Relaxed surfaces of Ag2PbGeSe4 (I222)

Miller indices refer to the conventional cell with roughly a = 7.1 Å, b = 7.2 Å, c = 7.9 Å. A slab's termination, or an adsorbate's site, needn't be the most stable one. Unless it was free, the lattice is the bulk crystal's, which may come from another functional.

A (010) slab (6 Ag, 3 Ge, 3 Pb and 12 Se atoms), relaxed in r2SCAN+rVV10:
24
Lattice="7.1219 0 0 0 7.6565 0 0 0 24.4701" pbc="T T F"
Se 5.929 1.599 7.098
Se 1.193 6.058 7.098
Ge 0 0 8.369
Ag 3.78 1.406 8.488
Ag 3.342 6.25 8.488
Pb 0 3.828 8.848
Se 1.539 1.242 9.746
Se 5.583 6.415 9.746
Se 4.948 2.452 10.896
Se 2.174 5.204 10.896
Pb 3.561 0 12.235
Ag 0 2.333 12.235
Ge 3.561 3.828 12.235
Ag 0 5.323 12.235
Se 2.174 2.452 13.574
Se 4.948 5.204 13.574
Se 5.583 1.242 14.724
Se 1.539 6.415 14.724
Pb 0 3.828 15.622
Ag 3.342 1.406 15.982
Ag 3.78 6.25 15.982
Ge 0 0 16.101
Se 1.193 1.599 17.373
Se 5.929 6.058 17.373

A (011) slab (12 Ag, 6 Ge, 6 Pb and 24 Se atoms), relaxed in r2SCAN+rVV10 with the first 22 atoms held:
48
Lattice="7.1219 0 0 0 10.5626 0 0 0 30.2433" pbc="T T F"
Se 4.93 2.789 11.774
Se 1.37 8.07 11.774
Pb 0 0.269 12.484
Pb 3.561 5.55 12.484
Se 1.37 3.03 13.195
Se 4.93 8.311 13.195
Ag 3.561 1.976 14.107
Ag 0 7.257 14.107
Se 5.752 4.968 15.037
Se 2.191 10.25 15.037
Ge 0 3.044 15.122
Ge 3.561 8.325 15.122
Se 5.752 1.119 15.206
Se 2.191 6.4 15.206
Ag 3.561 4.111 16.136
Ag 0 9.393 16.136
Se 1.37 3.057 17.048
Se 4.93 8.339 17.048
Pb 3.561 0.537 17.759
Pb 0 5.819 17.759
Se 4.93 3.299 18.47
Se 1.37 8.58 18.47
Se 4.759 2.629 7.829
Se 1.339 8.158 7.856
Pb 3.504 10.26 7.915
Ag 6.956 2.002 8.978
Ag 3.355 7.055 8.951
Ge 3.573 2.854 9.823
Se 5.601 6.243 9.848
Ge -0.001 8.033 9.8
Se 5.785 10.037 9.828
Se 2.018 1.018 9.924
Se 2.174 4.748 9.857
Ag 7.014 4.122 10.924
Ag 3.609 9.14 10.969
Ag 0.049 2.229 19.274
Ag 3.453 7.247 19.319
Se 5.579 10.351 20.319
Se 2.224 1.331 20.415
Ge 3.56 3.336 20.444
Se 2.04 5.126 20.395
Se 5.735 6.62 20.386
Ge 0.012 8.514 20.421
Ag 6.916 4.314 21.293
Ag 3.395 9.367 21.265
Pb 7.065 1.109 22.328
Se 4.9 3.21 22.387
Se 1.199 8.74 22.414
